Relaxed structures from a DFT study of NO on S's site in free-standing monolayer 2H-MoS2

They can include metastable forms and reference structures, such as a clean host or a free molecule. Learned potentials proposed many of the starting structures, and made any amorphous part.

A slab (Mo36NOS71, charge +2, net moment 1 μB), relaxed in r2SCAN+rVV10:
109
Lattice="19.0338 0 0 -9.5169 16.4837 0 0 0 19" pbc="T T F"
S -0.014 1.81 7.164
S 3.201 1.809 7.381
S 6.36 1.825 7.436
S 9.519 1.831 7.45
S 12.678 1.828 7.441
S 15.842 1.824 7.396
S -1.613 4.581 7.367
S 1.587 4.589 7.414
S 4.784 4.568 7.406
S 7.937 4.578 7.444
S 11.102 4.58 7.449
S 14.267 4.578 7.427
S -3.178 7.333 7.436
S 6.352 7.329 7.441
S 12.684 7.325 7.448
S -0.005 7.365 7.397
S 3.179 7.357 7.409
S -4.76 10.072 7.448
S -1.593 10.082 7.439
S 1.587 10.086 7.439
S 4.766 10.076 7.441
S 7.932 10.072 7.446
S 11.102 10.073 7.448
S -6.338 12.812 7.439
S -3.168 12.818 7.444
S 0 12.82 7.447
S 3.165 12.816 7.442
S 6.337 12.815 7.437
S 9.518 12.816 7.433
S -7.918 15.553 7.398
S -4.736 15.551 7.422
S -1.582 15.564 7.445
S 1.579 15.567 7.445
S 4.738 15.555 7.422
S 7.914 15.552 7.399
S 9.521 7.325 7.452
Mo -0.004 0.078 8.894
Mo -1.519 2.718 8.879
Mo 1.512 2.66 8.874
Mo -0.044 5.515 8.923
Mo 3.204 5.513 8.941
Mo 6.344 -0.001 8.992
Mo 4.751 2.742 8.964
Mo 7.933 2.746 9
Mo 14.283 2.74 8.973
Mo 11.105 2.752 9.003
Mo -3.165 5.483 8.968
Mo 6.343 5.494 8.99
Mo 9.514 5.491 9.006
Mo 12.698 5.488 8.999
Mo -1.579 8.243 8.983
Mo 1.585 8.244 8.977
Mo 4.753 8.24 8.99
Mo 7.936 8.24 9.003
Mo 11.104 8.247 9.006
Mo 14.27 8.236 8.999
Mo -6.343 10.987 9.002
Mo -3.175 10.994 9.002
Mo -0.008 10.985 8.998
Mo 3.18 10.983 8.997
Mo 6.347 10.994 8.999
Mo 9.514 10.992 8.999
Mo -7.927 13.747 8.976
Mo -4.759 13.733 8.993
Mo -1.582 13.732 9.002
Mo 1.585 13.741 9.001
Mo 4.752 13.734 8.991
Mo 7.928 13.744 8.976
Mo -6.336 16.478 8.953
Mo -0.006 16.481 9.004
Mo 3.175 16.478 8.992
Mo 6.338 16.48 8.956
N 0.007 1.829 9.806
S 1.563 4.572 10.372
S 3.116 1.831 10.483
S 6.326 1.833 10.541
S 12.706 1.828 10.544
S 15.928 1.833 10.484
S -1.553 4.531 10.49
S 4.738 4.57 10.53
S 14.297 4.566 10.538
S -3.162 7.311 10.535
S 0 7.308 10.526
S 3.165 7.311 10.533
S 6.34 7.323 10.55
S 1.586 10.064 10.545
S -6.35 12.832 10.545
S 6.347 12.833 10.544
S 9.517 12.842 10.538
S -7.955 15.616 10.489
S -4.767 15.571 10.539
S 4.768 15.571 10.538
S 7.952 15.615 10.489
S 9.516 1.831 10.559
S 7.922 4.578 10.556
S 11.109 4.578 10.559
S 9.518 7.325 10.56
S 12.693 7.32 10.557
S -4.758 10.07 10.556
S -1.588 10.065 10.551
S 4.762 10.068 10.553
S 7.931 10.078 10.556
S 11.101 10.08 10.559
S -3.175 12.823 10.556
S 0.002 12.816 10.556
S 3.173 12.818 10.552
S -1.592 15.568 10.556
S 1.589 15.57 10.555
O 1.563 4.51 11.836

A slab (Mo36NOS71, charge +1), relaxed in r2SCAN+rVV10:
109
Lattice="19.0338 0 0 -9.5169 16.4837 0 0 0 19" pbc="T T F"
S -0.016 1.812 7.163
S 3.204 1.811 7.379
S 6.363 1.824 7.434
S 9.52 1.831 7.445
S 12.678 1.828 7.438
S 15.841 1.823 7.397
S -1.61 4.583 7.37
S 1.59 4.59 7.407
S 4.786 4.572 7.404
S 7.942 4.579 7.44
S 11.103 4.579 7.445
S 14.265 4.58 7.426
S -3.177 7.333 7.432
S 6.353 7.328 7.438
S 9.52 7.325 7.447
S 12.687 7.326 7.443
S -0.005 7.369 7.393
S 3.182 7.36 7.407
S -4.759 10.072 7.442
S -1.589 10.085 7.434
S 1.587 10.086 7.433
S 4.763 10.078 7.437
S 7.934 10.071 7.442
S 11.104 10.07 7.444
S -6.335 12.811 7.437
S -3.165 12.816 7.439
S 0 12.822 7.441
S 3.166 12.817 7.438
S 6.337 12.813 7.436
S 9.518 12.814 7.431
S -7.918 15.553 7.398
S -4.734 15.551 7.418
S -1.577 15.564 7.44
S 1.579 15.565 7.441
S 4.736 15.555 7.421
S 7.915 15.552 7.398
Mo -0.004 0.08 8.893
Mo -1.519 2.717 8.881
Mo 1.515 2.665 8.868
Mo -0.036 5.519 8.92
Mo 3.2 5.515 8.937
Mo 9.517 0 9.001
Mo 4.755 2.743 8.961
Mo 7.933 2.749 8.997
Mo 11.104 2.747 9
Mo 14.283 2.741 8.972
Mo -3.164 5.483 8.966
Mo 6.345 5.489 8.987
Mo 9.519 5.494 9.003
Mo 12.694 5.492 8.996
Mo -4.758 8.24 8.995
Mo -1.582 8.247 8.98
Mo 1.586 8.241 8.973
Mo 4.76 8.245 8.987
Mo 7.933 8.243 9
Mo 11.105 8.241 9.003
Mo -6.344 10.988 8.998
Mo -3.172 10.988 8.998
Mo 0 10.99 8.994
Mo 3.174 10.988 8.994
Mo 6.347 10.988 8.996
Mo 9.518 10.993 8.996
Mo -7.926 13.744 8.973
Mo -4.753 13.735 8.99
Mo -1.584 13.735 8.999
Mo 1.585 13.734 8.998
Mo 4.755 13.735 8.989
Mo 7.927 13.745 8.973
Mo -6.335 16.479 8.95
Mo -3.17 16.478 8.989
Mo 3.17 16.481 8.99
Mo 6.338 16.477 8.955
N 0.005 1.831 9.804
S 1.563 4.565 10.37
S 3.117 1.833 10.478
S 6.329 1.833 10.536
S 12.704 1.829 10.543
S 15.924 1.832 10.482
S -1.551 4.536 10.486
S 4.739 4.574 10.526
S 14.295 4.569 10.536
S -3.161 7.312 10.533
S 0.001 7.311 10.522
S 3.167 7.313 10.528
S 6.341 7.322 10.548
S -1.584 10.068 10.549
S 1.586 10.063 10.544
S -6.347 12.831 10.541
S 6.347 12.83 10.54
S 9.518 12.84 10.535
S -7.954 15.615 10.484
S -4.765 15.571 10.535
S 4.765 15.571 10.536
S 7.953 15.614 10.487
S 9.517 1.832 10.558
S 7.926 4.579 10.555
S 11.109 4.578 10.557
S 9.517 7.326 10.559
S 12.695 7.322 10.556
S -4.758 10.07 10.555
S 4.76 10.071 10.551
S 7.933 10.077 10.555
S 11.103 10.077 10.556
S -3.172 12.82 10.553
S 0.001 12.817 10.555
S 3.173 12.819 10.552
S -1.588 15.568 10.554
S 1.588 15.567 10.554
O 1.562 4.504 11.837

A slab (Mo36NOS71, charge +1), relaxed in r2SCAN+rVV10:
109
Lattice="19.0338 0 0 -9.5169 16.4837 0 0 0 19" pbc="T T F"
S -0.019 1.842 7.661
S 3.196 1.832 7.695
S 6.355 1.834 7.732
S 9.519 1.833 7.749
S 1.582 4.596 7.731
S 4.76 4.589 7.742
S 7.933 4.584 7.749
S -4.758 10.071 7.749
S 11.1 10.069 7.749
S -6.342 12.81 7.732
S -3.165 12.814 7.741
S 9.509 12.814 7.742
S -7.919 15.547 7.695
S -4.744 15.56 7.719
S -1.577 15.565 7.741
S 7.914 15.562 7.731
S 12.687 1.827 7.767
S 15.891 1.848 7.832
S -1.586 4.545 7.832
S 11.106 4.582 7.758
S 14.285 4.573 7.776
S -3.17 7.33 7.768
S 0.004 7.331 7.763
S 3.176 7.325 7.759
S 6.345 7.329 7.755
S 9.516 7.327 7.754
S 12.688 7.322 7.758
S -1.581 10.072 7.755
S 1.593 10.071 7.758
S 4.763 10.071 7.76
S 7.929 10.071 7.754
S 0.007 12.816 7.751
S 3.178 12.815 7.758
S 6.347 12.818 7.759
S 1.59 15.564 7.755
S 4.757 15.562 7.763
Mo 0.018 0.002 9.233
Mo 1.594 2.731 9.232
Mo 3.174 -0.001 9.258
Mo 6.345 0 9.287
Mo 9.517 -0.001 9.305
Mo 4.76 2.746 9.28
Mo 7.929 2.748 9.3
Mo 11.096 2.749 9.313
Mo 14.254 2.739 9.336
Mo -3.176 5.517 9.336
Mo 0.013 5.503 9.325
Mo 3.167 5.482 9.306
Mo 6.345 5.494 9.305
Mo 9.516 5.496 9.31
Mo 12.69 5.494 9.321
Mo -1.582 8.248 9.319
Mo 1.593 8.242 9.317
Mo 4.761 8.238 9.316
Mo 7.931 8.241 9.312
Mo 11.101 8.242 9.31
Mo 14.27 8.247 9.313
Mo -6.346 10.99 9.301
Mo -3.172 10.99 9.305
Mo 0.004 10.988 9.311
Mo 3.177 10.986 9.316
Mo 6.35 10.989 9.316
Mo 9.517 10.989 9.305
Mo -7.928 13.736 9.28
Mo -4.758 13.736 9.287
Mo -1.585 13.735 9.3
Mo 1.589 13.733 9.311
Mo 4.762 13.73 9.317
Mo 7.939 13.747 9.306
Mo 3.17 16.477 9.319
Mo 6.344 16.468 9.324
Mo -1.51 2.703 9.428
N 0.141 1.751 10.334
S 3.155 1.824 10.816
S 6.336 1.828 10.847
S -6.346 12.83 10.847
S -7.933 15.587 10.816
S -4.769 15.574 10.833
S 9.506 1.83 10.863
S 12.659 1.821 10.879
S 15.799 1.799 10.874
S 1.579 4.523 10.854
S -1.589 4.648 10.874
S 4.759 4.564 10.854
S 7.927 4.576 10.862
S 11.095 4.581 10.871
S 14.267 4.583 10.892
S 0.012 7.338 10.878
S 3.176 7.312 10.869
S 6.347 7.321 10.869
S 9.516 7.327 10.868
S 12.684 7.332 10.872
S -3.178 7.357 10.879
S -4.763 10.084 10.863
S -1.586 10.083 10.869
S 1.59 10.074 10.872
S 4.764 10.07 10.873
S 7.937 10.074 10.869
S 11.104 10.078 10.862
S -3.177 12.827 10.853
S -0.002 12.822 10.864
S 3.174 12.816 10.872
S 6.359 12.825 10.869
S 9.529 12.828 10.854
S -1.594 15.569 10.853
S 1.578 15.563 10.869
S 4.754 15.551 10.878
S 7.975 15.601 10.854
O -0.549 2.149 11.339

A slab (Mo36NOS71, charge +1, net moment 2 μB), relaxed in r2SCAN+rVV10:
109
Lattice="19.0338 0 0 -9.5169 16.4837 0 0 0 19" pbc="T T F"
S 0 1.831 7.507
S 3.179 1.84 7.541
S 15.857 1.839 7.542
S -1.596 4.579 7.54
S 1.598 4.579 7.541
S -7.935 15.558 7.541
S 7.936 15.559 7.542
S 6.346 1.837 7.571
S 9.517 1.834 7.574
S 12.689 1.837 7.571
S 4.765 4.582 7.568
S 7.934 4.581 7.577
S 11.102 4.581 7.577
S 14.27 4.582 7.567
S -3.176 7.323 7.571
S 0.001 7.325 7.562
S 3.179 7.323 7.571
S 6.349 7.326 7.577
S 9.518 7.326 7.578
S 12.687 7.327 7.576
S -4.761 10.071 7.574
S -1.587 10.072 7.57
S 1.589 10.071 7.57
S 4.762 10.071 7.574
S 7.933 10.07 7.577
S 11.103 10.07 7.577
S -6.348 12.817 7.571
S -3.174 12.82 7.571
S 0.001 12.82 7.571
S 3.175 12.819 7.571
S 6.35 12.817 7.571
S 9.517 12.814 7.568
S -4.758 15.568 7.563
S -1.586 15.57 7.571
S 1.587 15.57 7.571
S 4.759 15.567 7.563
Mo 0.002 0.008 9.082
Mo 3.159 0.009 9.104
Mo 6.34 0.004 9.124
Mo 9.518 0.002 9.128
Mo 12.695 0.004 9.124
Mo 15.875 0.007 9.105
Mo -1.578 2.744 9.081
Mo 1.579 2.743 9.08
Mo 4.749 2.75 9.122
Mo 7.93 2.749 9.131
Mo 11.105 2.748 9.131
Mo 14.286 2.749 9.121
Mo 0.002 5.477 9.103
Mo 3.171 5.484 9.121
Mo 6.345 5.494 9.132
Mo 9.518 5.496 9.135
Mo 12.69 5.494 9.131
Mo 15.864 5.484 9.121
Mo -4.758 8.24 9.131
Mo -1.586 8.235 9.123
Mo 1.588 8.235 9.123
Mo 4.76 8.239 9.131
Mo 7.933 8.241 9.135
Mo 11.102 8.241 9.135
Mo -6.346 10.989 9.131
Mo -3.174 10.988 9.128
Mo 0.001 10.987 9.126
Mo 3.175 10.988 9.128
Mo 6.347 10.989 9.131
Mo 9.518 10.989 9.132
Mo -4.763 13.739 9.124
Mo -1.587 13.737 9.126
Mo 1.589 13.737 9.126
Mo 4.765 13.738 9.124
Mo 7.939 13.743 9.122
Mo 11.096 13.743 9.122
N 0.002 1.832 10.266
S 3.139 1.834 10.663
S 6.336 1.833 10.681
S 9.518 1.831 10.687
S 12.699 1.833 10.681
S 15.895 1.832 10.662
S -1.57 4.55 10.66
S 1.572 4.548 10.662
S 4.755 4.576 10.684
S 7.93 4.578 10.69
S 11.106 4.577 10.69
S 14.281 4.576 10.683
S -3.168 7.317 10.68
S 0.001 7.305 10.671
S 3.17 7.317 10.681
S 6.344 7.325 10.69
S 9.518 7.326 10.694
S 12.692 7.325 10.69
S -4.757 10.073 10.687
S -1.584 10.068 10.681
S 1.586 10.068 10.681
S 4.759 10.073 10.687
S 7.931 10.075 10.69
S 11.104 10.075 10.69
S -6.35 12.828 10.681
S -3.175 12.823 10.682
S 0.001 12.82 10.682
S 3.177 12.823 10.681
S 6.351 12.827 10.681
S 9.517 12.825 10.684
S -7.947 15.596 10.661
S -4.775 15.578 10.672
S -1.59 15.57 10.682
S 1.592 15.569 10.681
S 4.776 15.577 10.672
S 7.948 15.596 10.662
O -0.012 1.826 11.493

A slab (Mo36NOS71, charge +1), relaxed in r2SCAN+rVV10:
109
Lattice="19.0338 0 0 -9.5169 16.4837 0 0 0 19" pbc="T T F"
S -0.01 1.838 7.503
S 15.859 1.853 7.548
S -1.609 4.573 7.542
S 1.595 4.591 7.523
S 7.919 15.555 7.524
S 3.173 1.829 7.559
S 6.346 1.833 7.579
S 9.516 1.832 7.585
S 12.688 1.836 7.582
S 4.766 4.579 7.568
S 7.934 4.578 7.583
S 11.102 4.579 7.587
S 14.268 4.581 7.581
S -3.179 7.324 7.58
S -0.003 7.325 7.566
S 3.178 7.324 7.571
S 6.349 7.326 7.577
S 9.519 7.323 7.583
S 12.687 7.325 7.585
S -4.76 10.072 7.582
S -1.59 10.073 7.578
S 1.587 10.074 7.572
S 4.761 10.071 7.576
S 7.931 10.068 7.576
S 11.104 10.069 7.581
S -6.345 12.818 7.576
S -3.175 12.822 7.583
S -0.001 12.821 7.58
S 3.171 12.82 7.574
S 6.347 12.816 7.571
S 9.519 12.812 7.565
S -7.923 15.566 7.553
S -4.753 15.565 7.574
S -1.589 15.57 7.585
S 1.585 15.571 7.581
S 4.756 15.57 7.568
Mo 6.336 0.004 9.139
Mo 9.516 0.001 9.14
Mo 12.694 0.004 9.133
Mo 15.888 0.004 9.102
Mo 19.005 0.009 9.073
Mo 7.928 2.747 9.14
Mo 11.103 2.747 9.142
Mo 14.286 2.745 9.133
Mo -1.577 2.752 9.083
Mo 1.556 2.772 9.076
Mo 4.752 2.752 9.125
Mo -3.166 5.486 9.131
Mo 0.009 5.465 9.098
Mo 3.166 5.478 9.119
Mo 6.343 5.495 9.134
Mo 9.516 5.495 9.142
Mo 12.689 5.494 9.142
Mo -4.759 8.241 9.14
Mo -1.588 8.236 9.129
Mo 1.587 8.237 9.124
Mo 4.76 8.237 9.131
Mo 7.932 8.24 9.137
Mo 11.102 8.241 9.141
Mo -6.346 10.99 9.137
Mo -3.175 10.988 9.138
Mo 0.001 10.986 9.132
Mo 3.174 10.988 9.13
Mo 6.348 10.989 9.131
Mo 9.515 10.989 9.131
Mo -4.766 13.74 9.137
Mo -1.587 13.736 9.139
Mo 1.589 13.736 9.134
Mo 4.763 13.738 9.125
Mo 7.942 13.748 9.117
Mo 11.094 13.738 9.121
Mo -6.344 16.481 9.122
N 0.155 1.72 10.279
S 3.134 1.844 10.664
S 6.331 1.838 10.693
S 9.515 1.831 10.699
S 12.696 1.829 10.691
S 15.907 1.83 10.656
S -1.562 4.545 10.658
S 1.566 4.546 10.675
S 4.752 4.577 10.685
S 7.926 4.579 10.695
S 11.103 4.578 10.7
S 14.281 4.575 10.692
S -3.167 7.321 10.688
S 0.003 7.297 10.669
S 3.166 7.312 10.679
S 6.342 7.325 10.692
S 9.516 7.326 10.698
S 12.689 7.326 10.698
S -4.76 10.075 10.696
S -1.584 10.067 10.689
S 1.587 10.066 10.686
S 4.76 10.072 10.687
S 7.93 10.075 10.691
S 11.1 10.077 10.693
S -6.358 12.827 10.689
S -3.177 12.822 10.693
S 0.004 12.817 10.691
S 3.179 12.822 10.687
S 6.355 12.831 10.679
S 9.515 12.826 10.682
S -7.96 15.59 10.663
S -4.77 15.573 10.694
S -1.591 15.569 10.695
S 1.592 15.568 10.691
S 4.784 15.577 10.673
S 7.952 15.598 10.673
O 0.07 1.775 11.497

A slab (Mo36NOS71, net moment 1 μB), relaxed in r2SCAN+rVV10:
109
Lattice="19.0338 0 0 -9.5169 16.4837 0 0 0 19" pbc="T T F"
S -0.008 1.835 7.49
S 3.185 1.829 7.558
S 6.348 1.832 7.599
S 9.518 1.832 7.61
S 12.689 1.834 7.604
S 15.857 1.84 7.567
S -1.596 4.578 7.568
S 1.591 4.594 7.551
S 4.762 4.581 7.592
S 7.933 4.579 7.609
S 11.104 4.579 7.612
S 14.275 4.579 7.601
S -3.174 7.325 7.604
S -0.001 7.333 7.59
S 3.176 7.327 7.598
S 6.347 7.326 7.608
S 9.518 7.325 7.613
S 12.689 7.325 7.612
S -4.759 10.072 7.611
S -1.587 10.074 7.606
S 1.587 10.075 7.604
S 4.76 10.072 7.607
S 7.932 10.071 7.608
S 11.104 10.071 7.61
S -6.344 12.817 7.6
S -3.172 12.819 7.607
S 0 12.82 7.608
S 3.171 12.819 7.604
S 6.345 12.817 7.598
S 9.517 12.816 7.593
S -7.924 15.558 7.559
S -4.753 15.564 7.591
S -1.585 15.568 7.607
S 1.585 15.568 7.606
S 4.752 15.565 7.589
S 7.92 15.556 7.551
Mo -0.013 0.026 9.072
Mo 3.163 0.005 9.126
Mo 15.876 0.002 9.124
Mo -1.558 2.729 9.097
Mo 1.558 2.745 9.071
Mo 4.746 2.746 9.141
Mo 14.289 2.743 9.15
Mo 0.005 5.481 9.124
Mo 3.164 5.483 9.141
Mo -7.936 13.747 9.141
Mo 7.936 13.75 9.141
Mo 6.339 0.001 9.156
Mo 9.517 0 9.164
Mo 12.694 0.001 9.156
Mo 7.928 2.747 9.163
Mo 11.107 2.747 9.165
Mo -3.163 5.484 9.15
Mo 6.342 5.492 9.16
Mo 9.518 5.493 9.168
Mo 12.694 5.492 9.166
Mo -4.756 8.238 9.166
Mo -1.585 8.236 9.156
Mo 1.586 8.237 9.153
Mo 4.758 8.238 9.161
Mo 7.931 8.242 9.166
Mo 11.104 8.242 9.169
Mo -6.346 10.992 9.164
Mo -3.173 10.988 9.164
Mo 0.001 10.987 9.162
Mo 3.174 10.988 9.161
Mo 6.347 10.991 9.161
Mo 9.517 10.992 9.16
Mo -4.763 13.74 9.156
Mo -1.587 13.737 9.163
Mo 1.588 13.736 9.162
Mo 4.763 13.738 9.153
N 0.072 1.793 10.268
S 3.118 1.84 10.671
S 6.326 1.833 10.709
S 9.516 1.831 10.72
S 12.705 1.83 10.713
S 15.91 1.826 10.678
S -1.558 4.538 10.678
S 1.563 4.529 10.677
S 4.744 4.57 10.704
S 7.925 4.577 10.72
S 11.107 4.576 10.723
S 14.291 4.57 10.712
S -3.163 7.313 10.713
S 0.003 7.303 10.699
S 3.165 7.309 10.707
S 6.34 7.322 10.719
S 9.517 7.326 10.724
S 12.693 7.323 10.723
S -4.759 10.074 10.72
S -1.584 10.067 10.716
S 1.587 10.066 10.714
S 4.759 10.072 10.717
S 7.932 10.078 10.719
S 11.102 10.079 10.72
S -6.356 12.836 10.71
S -3.178 12.824 10.717
S 0.001 12.82 10.718
S 3.179 12.823 10.714
S 6.355 12.835 10.707
S 9.517 12.837 10.704
S -7.966 15.611 10.671
S -4.779 15.58 10.702
S -1.592 15.571 10.717
S 1.592 15.569 10.716
S 4.78 15.577 10.699
S 7.962 15.613 10.677
O -0.027 1.849 11.51

A slab (Mo36NOS71, net moment 1 μB), relaxed in r2SCAN+rVV10:
109
Lattice="19.0338 0 0 -9.5169 16.4837 0 0 0 19" pbc="T T F"
S -0.018 1.813 7.165
S 3.197 1.815 7.359
S 6.355 1.826 7.42
S 9.519 1.831 7.434
S 12.683 1.829 7.423
S 15.847 1.826 7.379
S -1.609 4.575 7.357
S 1.59 4.585 7.381
S 4.783 4.571 7.392
S 7.939 4.576 7.43
S 11.103 4.577 7.434
S 14.267 4.578 7.413
S -3.175 7.327 7.418
S 6.35 7.326 7.427
S 9.519 7.324 7.436
S 12.688 7.324 7.432
S -0.004 7.361 7.381
S 3.179 7.353 7.394
S -4.76 10.071 7.431
S -1.589 10.082 7.424
S 1.587 10.084 7.422
S 4.762 10.079 7.426
S 7.933 10.071 7.43
S 11.104 10.069 7.432
S -6.341 12.814 7.421
S -3.169 12.817 7.428
S -0.001 12.822 7.43
S 3.169 12.82 7.426
S 6.341 12.816 7.42
S 9.517 12.814 7.414
S -7.925 15.556 7.377
S -4.743 15.555 7.405
S -1.581 15.565 7.429
S 1.581 15.566 7.429
S 4.743 15.559 7.407
S 7.92 15.554 7.377
Mo 3.172 0.001 8.934
Mo -0.006 0.079 8.875
Mo -1.514 2.706 8.87
Mo 1.515 2.669 8.851
Mo 4.745 2.743 8.95
Mo -0.031 5.507 8.907
Mo 3.196 5.505 8.926
Mo 6.347 16.482 8.939
Mo 9.516 -0.001 8.988
Mo 7.929 2.746 8.986
Mo 11.107 2.745 8.988
Mo 14.287 2.743 8.96
Mo -3.164 5.477 8.954
Mo 6.343 5.487 8.975
Mo 9.518 5.492 8.992
Mo 12.694 5.49 8.985
Mo -4.756 8.237 8.984
Mo -1.581 8.241 8.967
Mo 1.585 8.239 8.96
Mo 4.755 8.243 8.974
Mo 7.931 8.241 8.988
Mo 11.105 8.24 8.991
Mo -6.345 10.99 8.985
Mo -3.173 10.988 8.985
Mo -0.001 10.989 8.982
Mo 3.174 10.989 8.982
Mo 6.347 10.992 8.983
Mo 9.517 10.992 8.982
Mo -7.934 13.745 8.958
Mo -4.76 13.737 8.976
Mo -1.586 13.736 8.986
Mo 1.586 13.736 8.986
Mo 4.759 13.738 8.975
Mo 7.934 13.746 8.959
Mo -3.176 16.48 8.976
Mo 3.175 16.482 8.977
N 0.003 1.825 9.841
S 1.561 4.534 10.363
S 3.102 1.834 10.474
S 6.32 1.832 10.526
S 9.516 1.831 10.544
S 12.71 1.829 10.532
S 15.931 1.832 10.477
S -1.547 4.521 10.476
S 4.735 4.569 10.514
S 7.923 4.576 10.542
S 11.11 4.575 10.545
S 14.297 4.566 10.525
S -3.158 7.305 10.523
S 0.002 7.301 10.508
S 3.164 7.307 10.515
S 6.337 7.321 10.534
S 9.516 7.325 10.547
S 12.696 7.321 10.543
S -4.758 10.07 10.541
S -1.585 10.065 10.535
S 1.586 10.061 10.53
S 4.759 10.072 10.537
S 7.932 10.078 10.541
S 11.103 10.078 10.543
S -6.354 12.836 10.529
S -3.177 12.822 10.539
S 0 12.818 10.542
S 3.177 12.822 10.538
S 6.354 12.836 10.529
S 9.517 12.842 10.523
S -7.964 15.622 10.476
S -4.777 15.577 10.52
S -1.593 15.569 10.54
S 1.592 15.569 10.54
S 4.776 15.576 10.521
S 7.962 15.62 10.48
O 1.562 4.514 11.835

A slab (Mo36NOS71, charge +1), relaxed in HSE06:
109
Lattice="18.902 0 0 -9.451 16.3696 0 0 0 19" pbc="T T F"
S -0.016 1.801 7.176
S 3.183 1.798 7.386
S 6.318 1.812 7.434
S 9.453 1.819 7.443
S 12.589 1.816 7.435
S 15.73 1.811 7.399
S 4.75 4.539 7.408
S 7.885 4.548 7.439
S 11.025 4.548 7.443
S 14.166 4.548 7.424
S -1.6 4.555 7.374
S 1.576 4.561 7.419
S -3.156 7.283 7.432
S -0.007 7.319 7.398
S 3.159 7.308 7.41
S 6.308 7.277 7.438
S 9.453 7.275 7.444
S 12.598 7.276 7.441
S -4.728 10.003 7.44
S -1.579 10.016 7.434
S 1.576 10.015 7.433
S 4.73 10.009 7.437
S 7.878 10.002 7.44
S 11.026 10.001 7.442
S -6.292 12.723 7.435
S -3.144 12.727 7.438
S -0.001 12.733 7.44
S 3.143 12.728 7.436
S 6.292 12.724 7.434
S 9.451 12.728 7.429
S -7.861 15.445 7.4
S -4.7 15.443 7.418
S 4.701 15.447 7.419
S 7.858 15.445 7.4
S -1.567 15.456 7.439
S 1.567 15.457 7.439
Mo -0.004 0.076 8.889
Mo 1.505 2.647 8.873
Mo -1.514 2.702 8.877
Mo -0.039 5.483 8.922
Mo 3.176 5.478 8.938
Mo -6.288 16.362 8.945
Mo 6.29 16.362 8.948
Mo 9.451 0 8.991
Mo 4.723 2.723 8.957
Mo 7.878 2.73 8.989
Mo 11.027 2.728 8.991
Mo 14.182 2.723 8.964
Mo 15.756 5.445 8.959
Mo 6.301 5.451 8.98
Mo 9.452 5.457 8.993
Mo 12.605 5.454 8.986
Mo -1.574 8.192 8.973
Mo 1.574 8.186 8.968
Mo 4.726 8.188 8.98
Mo 7.878 8.186 8.99
Mo 11.026 8.184 8.993
Mo 14.175 8.183 8.986
Mo -6.301 10.912 8.988
Mo -3.152 10.912 8.988
Mo -0.002 10.914 8.986
Mo 3.152 10.913 8.986
Mo 6.303 10.913 8.987
Mo 9.451 10.918 8.986
Mo -7.872 13.648 8.965
Mo -4.721 13.639 8.981
Mo -1.574 13.64 8.99
Mo 1.574 13.64 8.989
Mo 4.72 13.64 8.98
Mo 7.871 13.65 8.965
Mo -3.147 16.364 8.981
Mo 3.147 16.367 8.981
N 0.006 1.818 9.785
S 1.55 4.544 10.366
S 3.104 1.814 10.468
S 6.288 1.819 10.522
S 9.451 1.82 10.54
S 12.614 1.817 10.527
S 15.807 1.817 10.468
S -1.548 4.51 10.476
S 4.71 4.542 10.515
S 7.872 4.548 10.538
S 11.031 4.547 10.539
S 14.193 4.538 10.521
S -3.143 7.263 10.518
S -0.003 7.268 10.511
S 3.147 7.268 10.516
S 6.298 7.272 10.531
S 9.451 7.276 10.541
S 12.605 7.272 10.538
S -4.726 10.001 10.537
S -1.576 10.001 10.533
S 1.575 9.996 10.528
S 4.727 10.003 10.535
S 7.878 10.008 10.538
S 11.025 10.008 10.538
S -6.303 12.741 10.525
S -3.151 12.731 10.536
S 0 12.729 10.538
S 3.151 12.731 10.535
S 6.302 12.741 10.525
S 9.451 12.752 10.52
S -7.894 15.502 10.472
S -4.729 15.46 10.521
S -1.577 15.46 10.537
S 1.577 15.46 10.537
S 4.729 15.462 10.52
S 7.892 15.503 10.473
O 1.549 4.474 11.824
